Relaxed structures from a DFT study of the Si vacancy at the threading edge (a-type) dislocation in SiC (P63mc)

They can include metastable forms and reference structures, such as a clean host or a free molecule. Learned potentials proposed many of the starting structures, and made any amorphous part.

The defect in the perfect supercell (C240Si239, charge +2), relaxed in r2SCAN:
479
Lattice="15.3883 -15.992 0 15.3883 15.992 0 0 0 10.0766" pbc="T T T"
Si 13.874 -13.275 0.036
Si 16.901 -13.275 0.036
Si 12.318 -10.653 0.009
Si 18.458 -10.653 0.009
Si 15.388 -10.627 0.013
Si 10.773 -7.992 0.002
Si 13.847 -7.981 0.005
Si 16.928 -7.981 0.005
Si 20.003 -7.993 0.002
Si 12.307 -5.324 0.001
Si 15.388 -5.323 0.002
Si 18.468 -5.324 0.001
Si 10.764 -2.663 -0.001
Si 13.846 -2.662 0
Si 16.929 -2.662 0
Si 20.012 -2.663 -0.001
Si 3.008 -0.001 0.031
Si 6.121 -0.001 0.001
Si 9.217 -0.001 -0.001
Si 21.559 -0.001 -0.001
Si 24.654 -0.001 0.001
Si 27.768 -0.001 0.031
Si 4.604 2.664 0.007
Si 7.684 2.664 0.001
Si 23.092 2.664 0.001
Si 26.171 2.664 0.007
Si 6.151 5.33 0.002
Si 24.625 5.33 0.002
C 15.388 -15.542 0.16
C 15.388 -15.924 1.648
C 13.884 13.344 1.843
C 16.892 13.344 1.843
C 13.849 -13.307 1.906
C 16.927 -13.307 1.906
C 12.311 -10.655 1.896
C 15.388 -10.651 1.901
C 18.464 -10.655 1.896
C 7.692 -7.994 1.886
C 10.77 -7.992 1.89
C 13.848 -7.989 1.894
C 16.928 -7.989 1.894
C 20.006 -7.992 1.89
C 6.147 -5.328 1.882
C 9.227 -5.328 1.887
C 12.307 -5.326 1.89
C 15.388 -5.326 1.891
C 18.469 -5.326 1.89
C 21.549 -5.328 1.887
C 24.628 -5.328 1.882
C 4.599 -2.658 1.881
C 7.681 -2.662 1.886
C 10.763 -2.663 1.888
C 13.846 -2.663 1.889
C 16.929 -2.663 1.889
C 20.012 -2.663 1.888
C 23.095 -2.662 1.886
C 26.176 -2.658 1.881
C 3.075 0.011 1.894
C 6.139 0.003 1.889
C 9.222 0.001 1.888
C 12.305 0 1.887
C 15.388 -0.001 1.887
C 18.471 0 1.887
C 21.554 0.001 1.888
C 24.637 0.003 1.889
C 27.701 0.011 1.894
C 4.609 2.67 1.893
C 7.686 2.666 1.889
C 10.766 2.663 1.887
C 13.847 2.662 1.885
C 16.929 2.662 1.885
C 20.01 2.663 1.887
C 23.089 2.666 1.889
C 26.166 2.67 1.893
C 6.153 5.332 1.89
C 9.23 5.33 1.886
C 12.308 5.326 1.883
C 15.388 5.325 1.882
C 18.467 5.326 1.883
C 21.545 5.33 1.886
C 24.623 5.332 1.89
C 7.696 7.998 1.886
C 10.774 7.995 1.882
C 13.849 7.989 1.878
C 16.927 7.989 1.878
C 20.002 7.995 1.882
C 12.319 10.663 1.875
C 15.388 10.654 1.871
C 18.456 10.663 1.875
Si 1.53 -0.858 2.447
Si 29.245 -0.858 2.447
Si 15.388 -14.159 2.522
Si 13.846 -11.523 2.54
Si 16.929 -11.522 2.54
Si 9.231 -8.881 2.52
Si 12.308 -8.873 2.525
Si 15.388 -8.867 2.529
Si 18.467 -8.872 2.525
Si 21.544 -8.881 2.52
Si 7.692 -6.218 2.517
Si 10.769 -6.213 2.521
Si 13.848 -6.209 2.523
Si 16.928 -6.209 2.523
Si 20.007 -6.213 2.521
Si 23.084 -6.218 2.517
Si 6.15 -3.554 2.515
Si 9.227 -3.551 2.518
Si 21.549 -3.551 2.518
Si 24.625 -3.554 2.515
Si 12.307 -3.549 2.52
Si 15.388 -3.548 2.521
Si 18.469 -3.549 2.52
Si 4.613 -0.885 2.525
Si 7.687 -0.886 2.518
Si 10.766 -0.887 2.519
Si 13.847 -0.887 2.519
Si 16.929 -0.887 2.519
Si 20.01 -0.887 2.519
Si 23.089 -0.886 2.519
Si 26.163 -0.885 2.525
Si 3.082 1.792 2.531
Si 6.153 1.781 2.523
Si 9.229 1.777 2.519
Si 12.307 1.775 2.518
Si 15.388 1.774 2.517
Si 18.468 1.775 2.518
Si 21.547 1.777 2.519
Si 24.623 1.781 2.523
Si 27.694 1.792 2.531
Si 7.693 4.443 2.52
Si 10.769 4.439 2.517
Si 13.848 4.436 2.515
Si 16.928 4.436 2.515
Si 20.007 4.439 2.517
Si 23.083 4.443 2.52
Si 4.618 4.451 2.525
Si 26.158 4.451 2.525
Si 9.232 7.106 2.516
Si 12.308 7.099 2.513
Si 15.388 7.096 2.512
Si 18.467 7.099 2.513
Si 21.544 7.106 2.516
Si 10.771 9.768 2.512
Si 13.849 9.758 2.508
Si 16.927 9.758 2.508
Si 20.005 9.768 2.512
Si 12.312 12.436 2.498
Si 15.388 12.421 2.5
Si 18.464 12.436 2.498
C 15.388 -14.231 4.416
C 13.852 -11.55 4.431
C 16.923 -11.55 4.431
C 9.232 -8.883 4.415
C 12.311 -8.882 4.42
C 15.388 -8.879 4.422
C 18.465 -8.882 4.42
C 21.543 -8.883 4.415
C 7.688 -6.217 4.411
C 10.768 -6.216 4.415
C 13.848 -6.214 4.417
C 16.928 -6.214 4.417
C 20.008 -6.216 4.415
C 23.087 -6.217 4.411
C 6.142 -3.551 4.409
C 9.223 -3.551 4.413
C 12.305 -3.55 4.415
C 18.47 -3.55 4.415
C 21.552 -3.551 4.413
C 24.633 -3.551 4.409
C 15.388 -3.55 4.415
C 1.516 -0.883 4.365
C 4.597 -0.883 4.421
C 7.68 -0.886 4.414
C 10.763 -0.886 4.414
C 13.846 -0.887 4.414
C 16.929 -0.887 4.414
C 20.013 -0.886 4.414
C 23.096 -0.886 4.414
C 26.179 -0.883 4.421
C 29.26 -0.883 4.365
C 3.071 1.782 4.421
C 6.147 1.779 4.416
C 9.226 1.777 4.413
C 12.306 1.776 4.412
C 15.388 1.776 4.412
C 18.469 1.776 4.412
C 21.55 1.777 4.413
C 24.629 1.779 4.416
C 27.705 1.782 4.421
C 4.612 4.445 4.419
C 7.69 4.443 4.414
C 10.768 4.44 4.411
C 13.848 4.439 4.41
C 16.928 4.439 4.41
C 20.008 4.44 4.411
C 23.086 4.443 4.414
C 26.163 4.445 4.419
C 9.232 7.107 4.41
C 12.309 7.102 4.407
C 15.388 7.101 4.405
C 18.466 7.102 4.407
C 21.543 7.107 4.41
C 10.775 9.772 4.405
C 13.85 9.764 4.399
C 16.926 9.764 4.399
C 20.001 9.772 4.405
C 12.323 12.44 4.395
C 15.388 12.427 4.389
C 18.453 12.44 4.395
Si 12.308 -10.654 5.047
Si 18.468 -10.654 5.047
Si 7.692 -7.995 5.036
Si 10.769 -7.992 5.041
Si 13.848 -7.987 5.043
Si 16.928 -7.987 5.043
Si 20.007 -7.992 5.041
Si 6.151 -5.332 5.032
Si 9.229 -5.328 5.037
Si 12.307 -5.325 5.04
Si 15.388 -5.324 5.041
Si 18.468 -5.325 5.04
Si 21.547 -5.328 5.037
Si 24.625 -5.332 5.032
Si 4.609 -2.664 5.03
Si 7.687 -2.663 5.036
Si 10.766 -2.662 5.038
Si 13.847 -2.662 5.038
Si 16.928 -2.662 5.038
Si 20.009 -2.662 5.038
Si 23.089 -2.663 5.036
Si 26.167 -2.664 5.03
Si 3.059 0.009 5.033
Si 6.147 0.005 5.041
Si 9.226 0.002 5.038
Si 12.306 0 5.037
Si 15.388 0 5.037
Si 18.469 0 5.037
Si 21.549 0.002 5.038
Si 24.628 0.005 5.041
Si 27.717 0.009 5.033
Si 4.618 2.672 5.043
Si 7.692 2.667 5.039
Si 10.769 2.663 5.036
Si 13.848 2.661 5.035
Si 16.928 2.661 5.035
Si 20.007 2.663 5.036
Si 23.084 2.667 5.039
Si 26.158 2.672 5.043
Si 6.156 5.334 5.04
Si 9.232 5.329 5.036
Si 12.309 5.323 5.033
Si 15.388 5.321 5.032
Si 18.467 5.323 5.033
Si 21.544 5.329 5.036
Si 24.619 5.334 5.04
Si 7.696 7.997 5.036
Si 10.772 7.99 5.031
Si 13.848 7.982 5.028
Si 16.927 7.982 5.028
Si 20.004 7.99 5.031
Si 15.388 10.64 5.017
Si 12.313 10.65 5.021
Si 18.463 10.65 5.021
Si 13.859 13.323 4.996
Si 16.917 13.323 4.996
Si 15.388 15.977 5.023
Si 13.847 -13.325 5.05
Si 16.929 -13.325 5.05
Si 15.388 -10.649 5.05
C 12.316 -10.664 6.936
C 15.388 -10.654 6.937
C 18.46 -10.664 6.936
C 7.693 -7.996 6.925
C 10.772 -7.996 6.93
C 13.848 -7.991 6.932
C 16.927 -7.991 6.932
C 20.004 -7.996 6.93
C 6.149 -5.33 6.922
C 9.227 -5.33 6.926
C 12.307 -5.327 6.928
C 15.388 -5.327 6.929
C 18.469 -5.327 6.928
C 21.548 -5.33 6.926
C 24.627 -5.33 6.922
C 4.599 -2.665 6.921
C 7.681 -2.664 6.925
C 10.763 -2.664 6.926
C 13.846 -2.663 6.927
C 16.929 -2.663 6.927
C 20.012 -2.664 6.926
C 23.095 -2.664 6.925
C 26.176 -2.665 6.921
C 3.036 0.005 6.948
C 6.133 0.002 6.93
C 9.219 0 6.927
C 12.304 -0.001 6.926
C 15.388 -0.001 6.926
C 18.472 -0.001 6.926
C 21.557 0 6.927
C 24.643 0.002 6.93
C 27.739 0.006 6.948
C 4.604 2.664 6.931
C 7.684 2.664 6.927
C 10.765 2.663 6.925
C 13.847 2.662 6.924
C 16.929 2.662 6.924
C 20.011 2.663 6.925
C 23.092 2.664 6.927
C 26.172 2.664 6.931
C 6.15 5.33 6.929
C 9.228 5.328 6.925
C 12.307 5.325 6.922
C 15.388 5.324 6.921
C 18.468 5.325 6.922
C 21.547 5.328 6.925
C 24.625 5.33 6.929
C 7.694 7.996 6.925
C 10.77 7.991 6.92
C 13.848 7.986 6.916
C 16.928 7.986 6.916
C 20.006 7.991 6.92
C 15.388 10.645 6.905
C 12.31 10.652 6.91
C 18.466 10.652 6.91
C 13.848 13.307 6.912
C 16.928 13.307 6.912
C 15.388 15.948 6.949
C 13.865 -13.34 6.95
C 16.91 -13.34 6.95
Si 4.612 -4.447 7.547
Si 26.163 -4.447 7.547
Si 3.069 -1.777 7.543
Si 27.706 -1.777 7.543
Si 12.308 8.87 7.545
Si 15.388 8.861 7.543
Si 18.467 8.87 7.545
Si 13.848 11.515 7.527
Si 16.928 11.515 7.527
Si 15.388 14.159 7.493
Si 12.316 -12.439 7.561
Si 15.388 -12.418 7.567
Si 18.46 -12.439 7.561
Si 10.772 -9.771 7.561
Si 13.848 -9.761 7.564
Si 16.928 -9.761 7.564
Si 20.004 -9.771 7.561
Si 9.231 -7.107 7.558
Si 12.308 -7.101 7.561
Si 15.388 -7.099 7.562
Si 18.468 -7.101 7.561
Si 21.545 -7.107 7.558
Si 7.689 -4.442 7.554
Si 10.768 -4.439 7.558
Si 13.847 -4.438 7.559
Si 16.928 -4.438 7.559
Si 20.008 -4.439 7.558
Si 23.086 -4.442 7.554
Si 6.145 -1.776 7.552
Si 9.225 -1.776 7.556
Si 12.306 -1.776 7.557
Si 15.388 -1.776 7.558
Si 18.47 -1.776 7.557
Si 21.551 -1.776 7.556
Si 24.631 -1.776 7.552
Si 1.485 0.882 7.595
Si 4.596 0.891 7.559
Si 7.682 0.889 7.558
Si 10.764 0.886 7.557
Si 13.847 0.885 7.556
Si 16.929 0.885 7.556
Si 20.011 0.886 7.557
Si 23.094 0.889 7.558
Si 26.18 0.891 7.559
Si 29.291 0.882 7.595
Si 12.307 3.547 7.555
Si 15.388 3.545 7.554
Si 18.468 3.547 7.555
Si 6.151 3.555 7.56
Si 9.228 3.551 7.557
Si 21.547 3.551 7.557
Si 24.625 3.555 7.56
Si 7.693 6.218 7.557
Si 10.769 6.212 7.553
Si 13.848 6.206 7.551
Si 16.928 6.206 7.551
Si 20.006 6.212 7.553
Si 23.083 6.218 7.557
Si 9.233 8.881 7.553
Si 21.542 8.881 7.553
C 4.602 -4.44 9.444
C 7.685 -4.441 9.449
C 23.091 -4.441 9.449
C 26.174 -4.44 9.444
C 3.01 -1.768 9.437
C 6.123 -1.775 9.448
C 24.652 -1.775 9.448
C 27.765 -1.768 9.437
C 12.305 3.547 9.449
C 15.388 3.547 9.448
C 18.471 3.547 9.449
C 10.768 6.214 9.448
C 13.847 6.209 9.445
C 16.929 6.209 9.445
C 20.007 6.214 9.448
C 9.235 8.885 9.448
C 12.312 8.877 9.441
C 15.388 8.864 9.438
C 18.463 8.877 9.441
C 21.54 8.885 9.448
C 13.863 11.522 9.422
C 16.913 11.522 9.422
C 12.33 -12.455 9.457
C 18.446 -12.455 9.457
C 15.388 -12.411 9.465
C 10.778 -9.778 9.456
C 13.849 -9.763 9.46
C 16.927 -9.763 9.46
C 19.998 -9.778 9.456
C 9.232 -7.108 9.452
C 12.308 -7.103 9.455
C 15.388 -7.102 9.456
C 18.468 -7.103 9.455
C 21.544 -7.108 9.452
C 10.765 -4.44 9.452
C 13.847 -4.44 9.454
C 16.929 -4.44 9.454
C 20.01 -4.44 9.452
C 9.216 -1.777 9.451
C 12.303 -1.777 9.452
C 15.388 -1.778 9.452
C 18.473 -1.777 9.452
C 21.56 -1.777 9.451
C 4.545 0.885 9.455
C 7.662 0.886 9.453
C 10.757 0.885 9.451
C 13.845 0.885 9.451
C 16.931 0.885 9.451
C 20.018 0.885 9.451
C 23.113 0.886 9.453
C 26.231 0.885 9.455
C 6.139 3.549 9.455
C 9.222 3.55 9.451
C 21.553 3.55 9.451
C 24.637 3.549 9.455
C 7.689 6.217 9.452
C 23.086 6.217 9.452
C 1.312 0.825 9.564
C 29.464 0.825 9.564
Si 13.847 13.26 10.05
Si 16.929 13.26 10.049
Si 7.695 -7.997 10.075
Si 6.153 -5.332 10.071
Si 9.23 -5.329 10.075
Si 21.546 -5.329 10.075
Si 24.622 -5.332 10.071
Si 4.599 -2.671 10.074
Si 7.681 -2.665 10.074
Si 23.095 -2.665 10.074
Si 26.177 -2.671 10.074
Si 12.303 -0.001 10.075
Si 15.388 -0.002 10.075
Si 18.472 -0.001 10.075
Si 10.765 2.661 10.075
Si 13.847 2.659 10.074
Si 16.929 2.659 10.074
Si 20.011 2.661 10.075
Si 9.228 5.327 10.075
Si 12.307 5.321 10.072
Si 15.388 5.32 10.071
Si 18.469 5.321 10.072
Si 21.547 5.327 10.075
Si 7.693 7.995 10.075
Si 10.768 7.988 10.071
Si 13.847 7.978 10.067
Si 16.929 7.978 10.067
Si 20.008 7.988 10.071
Si 12.303 10.643 10.067
Si 15.388 10.62 10.064
Si 18.473 10.643 10.067

The defect in the perfect supercell (C240Si239, charge +2), relaxed in r2SCAN:
479
Lattice="15.3883 -15.992 0 15.3883 15.992 0 0 0 10.0766" pbc="T T T"
Si 13.84 -13.324 0.005
Si 12.304 -10.659 0.002
Si 15.381 -10.652 0
Si 18.467 -10.653 0
Si 10.767 -7.995 0.001
Si 13.844 -7.992 0.002
Si 16.924 -7.993 0.001
Si 20.004 -7.992 0.002
Si 6.154 -5.335 0
Si 9.23 -5.331 0
Si 12.307 -5.329 0.001
Si 15.385 -5.329 0.001
Si 18.463 -5.329 0.001
Si 21.542 -5.33 0.001
Si 24.619 -5.332 0.001
Si 7.692 -2.667 -0.001
Si 10.769 -2.666 0
Si 13.847 -2.665 0.001
Si 16.924 -2.665 0.001
Si 20.002 -2.665 0.001
Si 23.079 -2.666 0.001
Si 26.155 -2.668 0.001
Si 9.233 -0.001 0
Si 12.309 -0.001 0.001
Si 15.386 -0.001 0.001
Si 18.463 -0.001 0.001
Si 21.539 -0.001 0.001
Si 24.614 -0.001 0.002
Si 27.686 -0.002 0.001
Si 4.618 2.667 0.002
Si 7.695 2.665 0
Si 10.771 2.664 0.001
Si 13.848 2.664 0.001
Si 16.924 2.664 0.001
Si 20.001 2.664 0.001
Si 23.078 2.665 0.002
Si 26.153 2.666 0.002
Si 6.156 5.332 0.001
Si 9.232 5.33 0.001
Si 12.309 5.328 0.001
Si 15.386 5.328 0.001
Si 18.463 5.328 0.001
Si 21.54 5.329 0.001
Si 24.616 5.331 0.002
Si 7.693 7.996 0.001
Si 10.77 7.993 0.001
Si 13.847 7.992 0.001
Si 16.925 7.992 0.001
Si 20.002 7.993 0.001
Si 23.079 7.994 0.001
Si 12.306 10.656 0.002
Si 15.386 10.655 0.002
Si 18.464 10.656 0.001
Si 13.842 13.318 0.001
Si 16.924 13.319 0.003
C 13.844 -13.327 1.889
C 16.924 -13.321 1.888
C 12.306 -10.662 1.89
C 15.383 -10.659 1.888
C 18.466 -10.659 1.887
C 10.768 -7.998 1.889
C 13.845 -7.996 1.889
C 16.924 -7.996 1.889
C 20.003 -7.996 1.889
C 6.153 -5.335 1.888
C 9.23 -5.333 1.888
C 12.307 -5.332 1.889
C 15.385 -5.332 1.889
C 18.463 -5.332 1.889
C 21.542 -5.332 1.889
C 24.619 -5.333 1.889
C 4.614 -2.672 1.883
C 7.691 -2.669 1.887
C 10.769 -2.668 1.888
C 13.846 -2.667 1.889
C 16.924 -2.667 1.889
C 20.002 -2.667 1.889
C 23.08 -2.668 1.889
C 26.157 -2.668 1.889
C 3.078 -0.005 1.883
C 6.156 -0.002 1.883
C 9.231 -0.003 1.887
C 12.308 -0.003 1.888
C 15.386 -0.003 1.889
C 18.463 -0.003 1.889
C 21.54 -0.003 1.889
C 24.617 -0.002 1.889
C 27.692 -0.002 1.888
C 30.767 -0.006 1.889
C 4.616 2.665 1.887
C 7.693 2.663 1.888
C 10.77 2.662 1.888
C 13.847 2.662 1.889
C 16.924 2.662 1.889
C 20.002 2.662 1.889
C 23.079 2.663 1.889
C 26.156 2.664 1.89
C 6.154 5.33 1.889
C 9.231 5.328 1.889
C 12.308 5.327 1.889
C 15.386 5.326 1.889
C 18.463 5.327 1.889
C 21.541 5.327 1.889
C 24.618 5.328 1.889
C 7.692 7.994 1.889
C 10.769 7.992 1.889
C 13.847 7.991 1.889
C 16.924 7.991 1.889
C 20.002 7.992 1.889
C 23.079 7.993 1.889
C 12.307 10.656 1.889
C 15.386 10.656 1.889
C 18.463 10.656 1.888
C 13.845 13.319 1.888
C 16.924 13.32 1.887
Si 15.384 -14.216 2.51
Si 13.845 -11.548 2.521
Si 16.924 -11.541 2.514
Si 9.229 -8.885 2.521
Si 12.306 -8.883 2.521
Si 15.384 -8.88 2.52
Si 18.464 -8.881 2.52
Si 21.542 -8.884 2.521
Si 7.692 -6.222 2.52
Si 10.768 -6.219 2.52
Si 13.846 -6.218 2.521
Si 16.924 -6.218 2.521
Si 20.003 -6.218 2.521
Si 23.08 -6.22 2.521
Si 6.154 -3.558 2.518
Si 9.231 -3.555 2.52
Si 12.308 -3.554 2.52
Si 15.386 -3.554 2.521
Si 18.463 -3.554 2.521
Si 21.541 -3.554 2.521
Si 24.617 -3.556 2.521
Si 1.535 -0.893 2.507
Si 4.621 -0.895 2.509
Si 7.694 -0.891 2.518
Si 10.77 -0.89 2.52
Si 13.847 -0.89 2.521
Si 16.924 -0.889 2.521
Si 20.001 -0.89 2.521
Si 23.078 -0.89 2.521
Si 26.154 -0.891 2.52
Si 29.227 -0.895 2.514
Si 3.077 1.777 2.507
Si 6.155 1.775 2.518
Si 9.232 1.775 2.52
Si 12.309 1.775 2.52
Si 15.386 1.775 2.521
Si 18.463 1.775 2.521
Si 21.54 1.775 2.521
Si 24.616 1.776 2.521
Si 27.693 1.776 2.521
Si 4.616 4.443 2.519
Si 7.693 4.441 2.52
Si 10.77 4.44 2.52
Si 13.847 4.44 2.521
Si 16.924 4.44 2.521
Si 20.002 4.44 2.521
Si 23.079 4.441 2.521
Si 26.155 4.442 2.521
Si 9.231 7.106 2.521
Si 12.308 7.104 2.521
Si 15.386 7.104 2.521
Si 18.463 7.104 2.521
Si 21.541 7.105 2.521
Si 10.768 9.77 2.521
Si 13.846 9.768 2.521
Si 16.925 9.768 2.521
Si 20.003 9.769 2.52
Si 12.305 12.433 2.521
Si 15.385 12.432 2.52
Si 18.464 12.433 2.519
C 15.385 -14.218 4.407
C 13.847 -11.552 4.415
C 16.925 -11.542 4.407
C 9.23 -8.887 4.414
C 12.307 -8.886 4.415
C 15.385 -8.884 4.414
C 18.464 -8.884 4.414
C 21.542 -8.886 4.414
C 7.692 -6.223 4.414
C 10.769 -6.221 4.414
C 13.846 -6.22 4.414
C 16.925 -6.22 4.415
C 20.003 -6.22 4.414
C 23.08 -6.221 4.414
C 6.153 -3.559 4.412
C 9.23 -3.557 4.413
C 12.308 -3.556 4.414
C 15.386 -3.556 4.414
C 18.463 -3.556 4.414
C 21.541 -3.556 4.414
C 24.619 -3.556 4.415
C 1.537 -0.895 4.402
C 4.622 -0.897 4.399
C 7.693 -0.892 4.412
C 10.77 -0.891 4.413
C 13.847 -0.891 4.414
C 16.925 -0.891 4.414
C 20.002 -0.891 4.414
C 23.079 -0.891 4.414
C 26.156 -0.892 4.414
C 29.227 -0.897 4.408
C 3.078 1.774 4.402
C 6.153 1.774 4.412
C 9.231 1.774 4.413
C 12.309 1.774 4.414
C 15.386 1.774 4.414
C 18.463 1.774 4.415
C 21.541 1.774 4.415
C 24.618 1.774 4.415
C 27.697 1.774 4.415
C 4.615 4.44 4.413
C 7.692 4.44 4.414
C 10.77 4.439 4.414
C 13.847 4.438 4.414
C 16.925 4.438 4.414
C 20.002 4.439 4.415
C 23.08 4.439 4.415
C 26.157 4.44 4.415
C 9.231 7.105 4.414
C 12.308 7.104 4.414
C 15.386 7.103 4.414
C 18.463 7.103 4.414
C 21.541 7.104 4.414
C 10.769 9.769 4.414
C 13.847 9.768 4.414
C 16.925 9.768 4.414
C 20.002 9.768 4.414
C 12.307 12.433 4.414
C 15.386 12.433 4.414
C 18.463 12.433 4.413
Si 13.846 -13.329 5.038
Si 16.928 -13.341 5.016
Si 12.306 -10.663 5.039
Si 15.383 -10.662 5.039
Si 18.467 -10.662 5.038
Si 10.768 -7.999 5.039
Si 13.845 -7.997 5.039
Si 16.925 -7.998 5.04
Si 20.004 -7.997 5.039
Si 6.152 -5.337 5.038
Si 9.229 -5.334 5.039
Si 12.307 -5.333 5.039
Si 15.385 -5.333 5.04
Si 18.464 -5.333 5.04
Si 21.542 -5.333 5.039
Si 24.619 -5.335 5.04
Si 4.614 -2.672 5.035
Si 7.691 -2.67 5.037
Si 10.769 -2.669 5.039
Si 13.846 -2.668 5.039
Si 16.924 -2.668 5.04
Si 20.002 -2.668 5.04
Si 23.08 -2.668 5.04
Si 26.158 -2.67 5.04
Si 0.01 -0.002 5.016
Si 3.071 -0.003 5.011
Si 6.154 -0.004 5.035
Si 9.232 -0.004 5.038
Si 12.309 -0.004 5.039
Si 15.386 -0.004 5.039
Si 18.463 -0.004 5.04
Si 21.54 -0.003 5.039
Si 24.617 -0.003 5.039
Si 27.694 -0.003 5.039
Si 4.616 2.663 5.035
Si 7.694 2.662 5.037
Si 10.77 2.661 5.039
Si 13.847 2.661 5.039
Si 16.924 2.661 5.04
Si 20.002 2.661 5.04
Si 23.078 2.662 5.04
Si 26.155 2.663 5.04
Si 6.155 5.329 5.038
Si 9.232 5.327 5.039
Si 12.309 5.326 5.039
Si 15.386 5.325 5.039
Si 18.463 5.325 5.039
Si 21.54 5.326 5.039
Si 24.617 5.328 5.04
Si 7.693 7.993 5.039
Si 10.77 7.991 5.039
Si 13.847 7.989 5.039
Si 16.925 7.989 5.039
Si 20.002 7.99 5.039
Si 23.079 7.991 5.039
Si 12.308 10.654 5.039
Si 15.386 10.653 5.039
Si 18.464 10.654 5.038
Si 13.848 13.318 5.039
Si 16.925 13.319 5.035
C 3.235 -0.097 6.848
C 13.841 -13.325 6.927
C 16.929 -13.127 6.859
C 12.305 -10.661 6.928
C 15.381 -10.651 6.926
C 18.47 -10.649 6.926
C 10.768 -7.997 6.927
C 13.845 -7.994 6.926
C 16.924 -7.995 6.927
C 20.004 -7.993 6.926
C 6.154 -5.336 6.925
C 9.23 -5.333 6.926
C 12.307 -5.331 6.927
C 15.385 -5.331 6.927
C 18.464 -5.331 6.927
C 21.542 -5.331 6.927
C 24.619 -5.333 6.927
C 4.619 -2.678 6.924
C 7.692 -2.668 6.925
C 10.769 -2.667 6.926
C 13.847 -2.667 6.927
C 16.924 -2.667 6.927
C 20.002 -2.667 6.927
C 23.08 -2.667 6.927
C 26.157 -2.668 6.927
C 30.606 -0.107 6.86
C 6.163 -0.002 6.923
C 9.234 -0.003 6.925
C 12.309 -0.002 6.926
C 15.386 -0.002 6.927
C 18.463 -0.002 6.927
C 21.54 -0.002 6.927
C 24.615 -0.003 6.927
C 27.685 -0.004 6.926
C 4.622 2.669 6.924
C 7.696 2.665 6.926
C 10.771 2.663 6.926
C 13.847 2.662 6.927
C 16.924 2.662 6.927
C 20.002 2.662 6.927
C 23.079 2.663 6.927
C 26.154 2.665 6.928
C 6.157 5.331 6.927
C 9.232 5.329 6.926
C 12.309 5.327 6.927
C 15.386 5.327 6.927
C 18.463 5.327 6.927
C 21.54 5.328 6.927
C 24.617 5.329 6.927
C 7.693 7.995 6.927
C 10.77 7.993 6.927
C 13.847 7.991 6.927
C 16.924 7.99 6.927
C 20.002 7.991 6.927
C 23.08 7.993 6.927
C 12.306 10.656 6.926
C 15.385 10.653 6.927
C 18.464 10.653 6.926
C 13.84 13.313 6.926
C 16.924 13.312 6.925
Si 12.3 -12.436 7.561
Si 15.365 -12.439 7.573
Si 18.49 -12.437 7.572
Si 10.765 -9.774 7.56
Si 13.838 -9.769 7.562
Si 16.925 -9.773 7.56
Si 20.012 -9.768 7.561
Si 9.229 -7.11 7.559
Si 12.305 -7.108 7.56
Si 15.385 -7.108 7.56
Si 18.464 -7.108 7.56
Si 21.544 -7.108 7.56
Si 4.614 -4.456 7.559
Si 7.691 -4.447 7.558
Si 10.768 -4.445 7.559
Si 13.846 -4.444 7.559
Si 16.924 -4.444 7.559
Si 20.003 -4.444 7.56
Si 23.081 -4.445 7.56
Si 26.158 -4.447 7.56
Si 3.064 -1.797 7.564
Si 6.153 -1.781 7.557
Si 9.23 -1.78 7.558
Si 12.308 -1.78 7.559
Si 15.385 -1.78 7.559
Si 18.463 -1.78 7.559
Si 21.541 -1.78 7.56
Si 24.618 -1.78 7.56
Si 27.696 -1.782 7.561
Si 4.621 0.901 7.563
Si 7.699 0.888 7.558
Si 10.772 0.885 7.559
Si 13.847 0.885 7.559
Si 16.924 0.885 7.559
Si 20.001 0.885 7.56
Si 23.076 0.886 7.56
Si 26.148 0.89 7.562
Si 29.225 0.903 7.574
Si 12.309 3.55 7.559
Si 15.386 3.549 7.559
Si 18.463 3.549 7.559
Si 6.162 3.555 7.559
Si 9.234 3.552 7.558
Si 21.539 3.55 7.559
Si 24.615 3.553 7.56
Si 7.696 6.218 7.559
Si 10.771 6.215 7.559
Si 13.847 6.213 7.559
Si 16.924 6.213 7.559
Si 20.001 6.213 7.559
Si 23.078 6.215 7.559
Si 9.232 8.881 7.56
Si 12.309 8.877 7.56
Si 15.386 8.875 7.559
Si 18.463 8.875 7.559
Si 21.54 8.878 7.559
Si 13.847 11.534 7.562
Si 16.925 11.535 7.559
Si 15.398 14.187 7.572
C 3.074 -1.786 9.449
C 6.152 -1.779 9.45
C 4.619 0.891 9.448
C 12.305 -12.438 9.454
C 15.376 -12.431 9.455
C 18.47 -12.432 9.454
C 10.767 -9.773 9.453
C 13.842 -9.77 9.453
C 16.924 -9.772 9.453
C 20.006 -9.77 9.453
C 9.229 -7.109 9.453
C 12.306 -7.107 9.453
C 15.385 -7.108 9.453
C 18.464 -7.108 9.453
C 21.543 -7.107 9.453
C 4.614 -4.449 9.451
C 7.691 -4.445 9.452
C 10.768 -4.444 9.452
C 13.846 -4.444 9.453
C 16.924 -4.443 9.453
C 20.003 -4.443 9.453
C 23.081 -4.444 9.453
C 26.158 -4.445 9.453
C 9.23 -1.779 9.451
C 12.307 -1.779 9.452
C 15.385 -1.779 9.453
C 18.463 -1.779 9.453
C 21.541 -1.779 9.453
C 24.619 -1.779 9.453
C 27.696 -1.779 9.454
C 7.695 0.888 9.45
C 10.77 0.886 9.452
C 13.847 0.886 9.453
C 16.924 0.886 9.453
C 20.002 0.886 9.453
C 23.078 0.887 9.453
C 26.152 0.888 9.453
C 29.224 0.89 9.455
C 6.155 3.554 9.452
C 9.232 3.552 9.452
C 12.309 3.551 9.452
C 15.386 3.55 9.453
C 18.463 3.55 9.453
C 21.54 3.551 9.453
C 24.617 3.553 9.453
C 7.694 6.218 9.453
C 10.77 6.216 9.452
C 13.847 6.215 9.453
C 16.924 6.215 9.453
C 20.002 6.215 9.453
C 23.079 6.217 9.453
C 9.232 8.883 9.453
C 12.308 8.88 9.453
C 15.386 8.879 9.453
C 18.463 8.879 9.452
C 21.54 8.88 9.452
C 13.846 11.542 9.453
C 16.924 11.544 9.452
C 15.383 14.203 9.455
C 1.526 0.893 9.632
Si 16.922 -13.302 10.063
Si 4.616 -2.672 10.073
Si 3.09 -0.01 10.058
Si 6.158 -0.001 10.072
Si 30.751 -0.011 10.065
